Relaxed structures from a DFT study of Mg on Ga's site at the As core of the 90° Shockley partial in GaAs (F-43m)

They can include metastable forms and reference structures, such as a clean host or a free molecule. Learned potentials proposed many of the starting structures, and made any amorphous part.

The defect in the dipole's cell (As288Ga287Mg, charge -1), relaxed in r2SCAN:
576
Lattice="19.6274 -19.6999 0.0151 21.968 19.6999 -0.0305 0 0 16.0337" pbc="T T T"
Ga 22.725 -15.998 0.01
As 15.676 -13.536 0.018
As 22.624 -13.54 0.007
Ga 17.991 -12.714 0.012
As 17.969 -10.25 0.008
As 10.975 -10.223 0.008
Ga 20.286 -9.436 0.005
As 20.322 -6.976 0.006
As 27.201 -6.99 0
Ga 22.638 -6.154 0.002
Ga 29.506 -6.199 0.019
Ga 8.597 -6.11 0.016
As 36.226 -3.791 -0.01
As 8.503 -3.654 0.016
As 22.758 -3.694 0
As 29.564 -3.743 0.015
Ga 3.811 -2.865 0.013
Ga 18.189 -2.866 0
Ga 25.076 -2.865 -0.008
As 18.531 -0.422 0
Ga 1.107 0.416 0.02
As 21.136 2.871 -0.004
As 14.359 3.001 -0.01
Ga 23.466 3.707 -0.007
Ga 16.641 3.751 0
As 30.614 6.102 0.035
As 16.711 6.186 0.006
As 23.583 6.162 -0.002
Ga 19.005 6.992 -0.001
Ga 25.916 6.973 0.003
Ga 32.957 6.994 0.023
As 12.134 9.411 -0.013
As 19.025 9.438 0.003
As 25.951 9.436 -0.001
Ga 14.43 10.207 0.027
Ga 21.323 10.264 -0.006
Ga 28.279 10.26 0.011
As 21.282 12.718 -0.01
As 28.249 12.726 -0.006
Ga 16.687 13.47 -0.008
Ga 23.585 13.543 -0.013
As 23.474 15.998 -0.023
Ga 18.853 16.795 -0.024
As 3.448 -0.415 0.076
Ga 7.909 0.399 0.057
Ga 30.551 3.604 0.101
As 14.404 12.645 0.071
Ga 31.876 -3.003 0.219
Ga 13.888 0.619 0.269
As 32.433 -0.62 0.735
Ga 11.644 0.61 1.302
As 34.741 -0.588 1.738
Ga 12.179 -6.045 1.943
As 12.241 -3.563 1.851
As 28.746 -0.503 1.949
Ga 24.319 0.426 1.934
As 10.971 2.932 1.894
Ga 8.704 7.011 1.944
As 16.979 -16.813 2.008
Ga 19.28 -15.991 2.014
As 19.168 -13.536 2.011
As 26.047 -13.506 1.988
Ga 14.444 -12.721 2.015
Ga 21.471 -12.719 2.009
As 21.437 -10.263 2.007
As 28.307 -10.257 1.989
As 14.48 -10.24 2.008
Ga 30.616 -9.506 2.001
Ga 9.821 -9.38 2.03
Ga 16.805 -9.42 2.014
Ga 23.737 -9.438 2.007
As 30.607 -7.079 2.009
As 16.845 -6.954 2.018
As 23.763 -6.986 2.005
As 9.828 -6.887 2.016
Ga 26.066 -6.182 2.001
Ga 19.178 -6.147 2.012
As 5.026 -3.669 2.026
As 19.305 -3.688 2.017
As 26.151 -3.728 1.998
Ga 35.104 -3.006 2.007
Ga 21.64 -2.857 2.002
Ga 28.452 -2.95 2.012
Ga 14.683 -2.806 1.978
As 21.966 -0.409 1.985
Ga 17.499 0.412 2.031
Ga 39.269 0.438 1.966
As 4.243 2.872 1.998
As 17.715 2.869 2.004
As 24.626 2.872 1.988
Mg 34.091 3.528 1.981
Ga 20.016 3.699 2.004
Ga 26.998 3.668 2
Ga 6.495 3.753 1.959
Ga 13.213 3.82 1.968
As 27.091 6.138 2.001
As 34.101 6.134 1.992
As 13.271 6.239 2.001
As 20.129 6.154 2.003
Ga 29.446 6.938 2.042
Ga 15.575 6.985 2.01
Ga 22.437 6.986 2.003
As 15.582 9.42 2.026
As 22.475 9.444 2.001
As 29.467 9.431 2.014
Ga 17.872 10.242 2.008
Ga 24.791 10.27 2.001
As 17.832 12.688 2.007
As 24.763 12.731 1.995
Ga 20.118 13.523 1.996
Ga 27.082 13.57 2.001
As 20.006 15.973 1.983
Ga 22.284 16.818 1.979
As 21.957 19.273 1.983
Ga 32.891 -6.294 2.117
Ga 7.346 -2.789 2.063
As 15.21 -0.397 2.06
Ga 4.649 0.424 2.064
As 31.586 2.712 2.148
As 32.857 -3.865 2.242
As 7.032 -0.336 2.202
Ga 30.969 0.38 2.439
As 11.755 -0.358 3.632
Ga 11.192 -2.747 3.912
As 38.09 -0.437 3.916
Ga 27.63 0.403 3.911
Ga 35.726 0.442 3.919
Ga 9.86 3.802 3.923
As 9.848 6.234 3.941
As 20.445 -16.824 4.015
Ga 22.734 -15.996 4.019
As 15.673 -13.545 4.005
As 22.619 -13.545 4.013
Ga 17.989 -12.722 4.012
Ga 24.909 -12.724 4.007
As 17.972 -10.259 4.011
As 24.864 -10.277 4.008
As 10.976 -10.235 4.038
Ga 27.159 -9.48 3.998
Ga 13.305 -9.38 4.003
Ga 20.288 -9.443 4.011
As 20.326 -6.984 4.01
As 27.156 -7.047 4.006
As 13.325 -6.89 3.984
Ga 29.465 -6.335 4.012
Ga 22.637 -6.156 4.008
Ga 15.681 -6.105 4.021
Ga 8.675 -5.995 4.027
As 29.456 -3.923 4.002
As 36.235 -3.763 4.028
As 22.754 -3.7 4.004
As 15.777 -3.638 4.03
As 8.7 -3.488 4.031
Ga 3.785 -2.877 4.018
Ga 25.067 -2.878 4
Ga 18.159 -2.847 4.018
As 3.444 -0.422 4.016
As 25.332 -0.425 3.977
Ga 1.126 0.421 3.993
Ga 14.053 0.397 4.046
Ga 20.868 0.421 4.024
As 28.108 2.828 4.044
As 35.466 2.849 4.033
As 14.285 2.871 3.956
As 21.149 2.872 4.005
As 7.577 2.999 3.988
Ga 16.579 3.684 4.002
Ga 23.48 3.703 3.998
Ga 37.758 3.687 4
As 16.682 6.139 4.012
As 23.597 6.164 4.002
Ga 12.137 7.018 4.003
Ga 18.981 6.961 4.006
Ga 25.93 6.985 4.003
Ga 32.96 6.975 3.983
As 12.13 9.445 4.01
As 19.012 9.413 4.007
As 25.973 9.457 4.001
Ga 14.439 10.197 4.038
Ga 21.311 10.25 4.005
Ga 28.307 10.3 4.009
As 21.273 12.704 4
As 28.309 12.786 3.999
Ga 16.688 13.488 4.017
Ga 23.575 13.532 3.996
As 23.456 15.986 3.986
Ga 18.854 16.817 3.981
As 18.52 -0.405 4.076
Ga 30.524 3.599 4.126
As 30.608 6.094 4.07
As 14.423 12.624 4.079
Ga 31.664 -3.04 4.245
Ga 8.071 0.609 4.288
As 31.141 -0.641 4.765
Ga 10.309 0.601 5.326
As 28.843 -0.628 5.765
As 34.77 -0.494 5.928
Ga 39.258 0.423 5.928
As 10.943 2.924 5.904
As 16.992 -16.821 6.023
Ga 19.291 -15.996 6.027
As 19.164 -13.54 6.019
As 26.045 -13.504 6.024
Ga 14.507 -12.709 6.009
Ga 21.469 -12.724 6.019
As 21.432 -10.267 6.018
As 28.308 -10.261 6.002
As 14.484 -10.236 6.003
Ga 30.609 -9.485 6.03
Ga 9.818 -9.378 6.035
Ga 16.813 -9.426 6.013
Ga 23.732 -9.445 6.01
As 30.602 -7.056 6.039
As 16.853 -6.965 6.009
As 23.753 -6.995 6.013
As 9.826 -6.889 6.033
Ga 19.185 -6.153 6.013
Ga 26.057 -6.205 6.012
Ga 12.176 -6.047 6.008
As 26.123 -3.759 6.012
As 5.001 -3.699 6.014
As 19.313 -3.697 6.01
As 12.228 -3.56 6.006
Ga 28.421 -3.03 5.987
Ga 21.647 -2.865 6.011
Ga 35.075 -2.949 6.019
Ga 7.306 -2.808 6.014
As 21.98 -0.419 6.021
Ga 24.297 0.436 6.003
As 4.238 2.877 6.012
As 17.693 2.865 6.012
As 24.601 2.882 6.017
Ga 13.232 3.714 5.969
Ga 20.009 3.687 6.006
Ga 26.952 3.698 6.014
Ga 34.276 3.672 6.028
Ga 6.501 3.755 6.017
As 20.123 6.146 6.01
As 34.155 6.146 5.998
As 13.258 6.163 5.99
As 27.079 6.159 6.016
Ga 8.709 7.001 5.963
Ga 15.555 6.96 6.017
Ga 22.436 6.975 6.006
Ga 29.431 6.967 6.041
As 15.575 9.401 6.039
As 22.471 9.433 6.007
As 29.46 9.449 6.023
Ga 17.869 10.222 6.011
Ga 24.788 10.256 6.004
As 17.839 12.668 6.008
As 24.753 12.715 5.999
Ga 20.118 13.528 6.002
Ga 27.069 13.547 5.997
As 20.008 15.984 5.99
Ga 22.29 16.826 5.99
As 21.981 19.284 5.967
Ga 32.897 -6.292 6.093
Ga 14.639 -2.778 6.057
As 6.751 -0.399 6.094
Ga 4.47 0.414 6.054
Ga 17.322 0.42 6.072
As 31.918 2.831 6.139
As 32.863 -3.862 6.173
As 14.929 -0.329 6.198
Ga 32.545 0.449 6.449
As 10.2 -0.385 7.635
Ga 10.814 -2.772 7.913
As 25.504 -0.421 7.941
Ga 27.899 0.419 7.899
Ga 35.924 0.389 7.877
Ga 9.876 3.771 7.924
As 20.448 -16.826 8.03
Ga 22.734 -15.996 8.029
As 15.681 -13.535 8.022
As 22.627 -13.539 8.023
Ga 18.001 -12.715 8.026
Ga 24.907 -12.679 8.016
As 10.981 -10.252 8.036
As 17.968 -10.252 8.023
As 24.879 -10.236 8.016
Ga 13.315 -9.418 8.012
Ga 20.287 -9.436 8.022
Ga 27.183 -9.438 8.006
As 20.323 -6.976 8.023
As 27.201 -6.99 8.017
As 13.354 -6.943 7.99
Ga 22.639 -6.153 8.02
Ga 29.505 -6.201 8.036
Ga 8.596 -6.109 8.037
Ga 15.702 -6.14 8.017
As 36.227 -3.799 8.005
As 8.502 -3.654 8.035
As 15.829 -3.683 8.012
As 22.761 -3.693 8.019
As 29.561 -3.744 8.03
Ga 3.812 -2.865 8.031
Ga 18.187 -2.868 8.018
Ga 25.081 -2.863 8.011
As 18.53 -0.424 8.018
As 38.224 -0.437 7.962
Ga 1.11 0.415 8.039
Ga 20.848 0.421 8.004
As 35.449 2.823 8.03
As 7.635 2.88 7.997
As 21.133 2.871 8.017
As 28.186 2.858 7.982
As 14.358 3.002 8.007
Ga 23.462 3.708 8.018
Ga 37.764 3.705 8.001
Ga 16.639 3.752 8.017
As 30.607 6.103 8.045
As 9.842 6.205 7.961
As 16.711 6.187 8.023
As 23.583 6.162 8.017
Ga 12.139 6.98 7.992
Ga 19.004 6.992 8.015
Ga 25.916 6.976 8.02
Ga 32.95 6.953 8.005
As 12.134 9.41 8.004
As 19.025 9.437 8.019
As 25.949 9.437 8.017
Ga 14.43 10.205 8.043
Ga 21.322 10.264 8.011
Ga 28.277 10.259 8.027
As 21.282 12.718 8.007
As 28.248 12.725 8.011
Ga 16.689 13.463 8.008
Ga 23.585 13.543 8.004
As 23.475 15.998 7.995
Ga 18.848 16.8 7.995
As 3.451 -0.415 8.095
Ga 7.91 0.4 8.073
Ga 30.6 3.615 8.093
As 14.404 12.643 8.086
Ga 31.872 -3.014 8.232
Ga 13.887 0.619 8.286
As 32.427 -0.625 8.737
Ga 11.643 0.61 9.319
As 34.721 -0.619 9.755
As 12.24 -3.567 9.868
As 10.971 2.932 9.911
As 16.991 -16.817 10.025
Ga 19.295 -15.987 10.03
As 19.173 -13.534 10.028
As 26.049 -13.505 10.005
Ga 14.475 -12.751 10.032
Ga 21.477 -12.716 10.026
As 14.466 -10.265 10.025
As 21.44 -10.26 10.023
As 28.307 -10.258 10.006
Ga 30.616 -9.508 10.018
Ga 9.823 -9.392 10.046
Ga 16.8 -9.437 10.031
Ga 23.74 -9.434 10.023
As 30.606 -7.081 10.026
As 16.839 -6.966 10.035
As 23.768 -6.981 10.022
As 9.829 -6.896 10.033
Ga 19.175 -6.154 10.029
Ga 26.073 -6.174 10.018
Ga 12.178 -6.05 9.96
As 5.027 -3.669 10.043
As 19.304 -3.692 10.034
As 26.166 -3.717 10.016
Ga 35.104 -3.036 10.024
Ga 21.64 -2.858 10.019
Ga 28.47 -2.93 10.031
Ga 14.682 -2.809 9.995
As 28.791 -0.474 9.967
As 21.969 -0.41 10.002
Ga 17.496 0.411 10.048
Ga 24.325 0.427 9.95
Ga 39.269 0.43 9.986
As 4.252 2.873 10.014
As 17.711 2.869 10.021
As 24.636 2.874 10.005
Ga 34.165 3.571 10.021
Ga 20.011 3.7 10.022
Ga 27.015 3.668 10.016
Ga 6.502 3.754 9.976
Ga 13.212 3.82 9.986
As 27.093 6.138 10.018
As 34.102 6.074 10.011
As 13.271 6.239 10.018
As 20.127 6.155 10.02
Ga 8.705 7.011 9.962
Ga 15.575 6.985 10.027
Ga 22.436 6.988 10.02
As 15.582 9.419 10.043
As 22.473 9.445 10.018
As 29.466 9.429 10.031
Ga 17.872 10.239 10.025
Ga 24.789 10.271 10.018
As 17.833 12.685 10.023
As 24.763 12.732 10.012
Ga 20.117 13.524 10.012
Ga 27.082 13.569 10.018
As 20.004 15.976 9.999
Ga 22.285 16.817 9.996
As 21.958 19.272 10
Ga 32.89 -6.301 10.133
Ga 7.346 -2.787 10.08
As 15.208 -0.399 10.076
Ga 4.653 0.424 10.081
Ga 29.446 6.939 10.058
As 7.035 -0.335 10.219
As 31.711 2.773 10.157
As 32.851 -3.871 10.258
Ga 31.038 0.398 10.473
As 11.754 -0.359 11.648
Ga 11.191 -2.747 11.928
As 38.075 -0.43 11.931
Ga 27.646 0.409 11.922
Ga 35.686 0.413 11.895
Ga 9.861 3.802 11.941
As 20.459 -16.824 12.026
Ga 22.744 -15.994 12.033
As 15.678 -13.547 12.034
As 22.622 -13.544 12.03
Ga 18 -12.723 12.032
Ga 24.911 -12.721 12.024
As 10.983 -10.263 12.044
As 17.971 -10.262 12.03
As 24.866 -10.275 12.024
Ga 27.161 -9.478 12.015
Ga 13.306 -9.39 12.023
Ga 20.288 -9.443 12.028
As 20.326 -6.984 12.027
As 27.158 -7.044 12.023
As 13.323 -6.898 11.999
Ga 29.467 -6.332 12.029
Ga 22.639 -6.155 12.024
Ga 15.679 -6.11 12.037
Ga 8.674 -5.994 12.041
As 29.459 -3.918 12.02
As 36.237 -3.773 12.045
As 22.759 -3.699 12.02
As 15.776 -3.642 12.046
As 8.699 -3.488 12.045
Ga 3.786 -2.877 12.034
Ga 25.073 -2.875 12.016
Ga 18.157 -2.849 12.034
As 3.448 -0.423 12.031
As 25.345 -0.422 11.991
Ga 1.131 0.42 12.008
Ga 20.867 0.421 12.038
As 28.152 2.83 12.044
As 14.283 2.87 11.973
As 21.148 2.872 12.018
As 35.422 2.855 11.995
As 7.579 3 12.007
Ga 16.577 3.684 12.019
Ga 23.479 3.703 12.009
Ga 37.763 3.692 11.993
As 16.681 6.139 12.029
As 9.848 6.233 11.958
As 23.597 6.164 12.017
Ga 32.952 6.938 12.036
Ga 12.137 7.017 12.02
Ga 18.98 6.962 12.024
Ga 25.931 6.987 12.019
As 12.13 9.444 12.027
As 19.012 9.413 12.025
As 25.972 9.457 12.017
Ga 21.31 10.25 12.022
Ga 28.305 10.299 12.027
As 21.273 12.704 12.016
As 28.308 12.785 12.015
Ga 16.69 13.479 12.035
Ga 23.575 13.532 12.013
As 23.458 15.985 12.002
Ga 18.85 16.82 11.996
As 18.519 -0.406 12.092
Ga 14.052 0.397 12.063
As 30.602 6.096 12.093
Ga 14.439 10.195 12.055
As 14.422 12.623 12.097
Ga 30.587 3.607 12.166
Ga 31.668 -3.039 12.265
Ga 8.072 0.61 12.305
As 31.154 -0.635 12.795
Ga 10.31 0.6 13.344
As 28.848 -0.622 13.781
As 34.765 -0.501 13.929
Ga 39.258 0.42 13.943
As 10.943 2.923 13.923
As 16.998 -16.823 14.018
Ga 19.295 -15.996 14.025
As 19.164 -13.54 14.04
As 26.045 -13.504 14.042
Ga 14.508 -12.708 14.043
Ga 21.469 -12.723 14.037
As 21.432 -10.267 14.035
As 28.308 -10.261 14.019
As 14.485 -10.236 14.024
Ga 30.609 -9.485 14.047
Ga 9.817 -9.377 14.04
Ga 16.814 -9.426 14.033
Ga 23.732 -9.444 14.027
As 16.853 -6.964 14.026
As 23.755 -6.994 14.03
As 9.826 -6.889 14.04
Ga 19.185 -6.153 14.03
Ga 26.059 -6.203 14.029
Ga 12.176 -6.047 14.022
As 26.126 -3.757 14.029
As 5.001 -3.699 14.031
As 19.313 -3.697 14.025
As 12.228 -3.56 14.02
Ga 28.425 -3.026 14.006
Ga 35.075 -2.953 14.03
Ga 21.648 -2.865 14.025
Ga 7.306 -2.808 14.03
As 21.98 -0.418 14.033
Ga 24.297 0.437 14.012
As 4.238 2.877 14.03
As 17.693 2.865 14.028
As 24.606 2.882 14.021
Ga 13.232 3.714 13.987
Ga 20.009 3.688 14.021
Ga 26.959 3.697 14.012
Ga 6.501 3.755 14.035
As 20.123 6.147 14.026
As 34.156 6.147 14.04
As 13.258 6.163 14.008
As 27.08 6.159 14.03
Ga 8.709 7.001 13.98
Ga 15.555 6.96 14.035
Ga 22.436 6.975 14.021
As 22.471 9.433 14.023
As 29.46 9.448 14.039
Ga 17.869 10.222 14.03
Ga 24.788 10.256 14.022
As 17.839 12.667 14.029
As 24.753 12.715 14.016
Ga 20.118 13.527 14.017
Ga 27.07 13.546 14.013
As 20.008 15.983 14.002
Ga 22.29 16.825 14.005
As 21.982 19.283 13.978
As 30.601 -7.056 14.056
Ga 32.896 -6.292 14.111
Ga 14.639 -2.778 14.072
As 6.751 -0.399 14.11
Ga 4.471 0.414 14.071
Ga 17.322 0.42 14.088
Ga 34.284 3.674 14.057
Ga 29.432 6.966 14.075
As 15.575 9.401 14.057
As 32.862 -3.863 14.193
As 14.929 -0.329 14.213
As 31.924 2.835 14.188
Ga 32.552 0.45 14.489
As 10.199 -0.385 15.653
Ga 10.815 -2.772 15.929
Ga 27.883 0.416 15.915
Ga 35.949 0.393 15.853
Ga 9.875 3.771 15.942
As 20.437 -16.825 16.043
Ga 24.905 -12.68 16.033
As 24.878 -10.236 16.033
Ga 13.315 -9.408 16.033
Ga 27.182 -9.438 16.022
As 13.356 -6.934 16.005
Ga 15.704 -6.135 16.033
As 15.83 -3.679 16.028
As 25.492 -0.424 15.954
As 38.235 -0.45 15.976
Ga 20.85 0.422 16.017
As 35.511 2.792 15.982
As 7.633 2.88 16.015
As 28.153 2.856 15.989
Ga 37.768 3.697 15.989
As 9.842 6.205 15.978
Ga 12.139 6.98 16.01
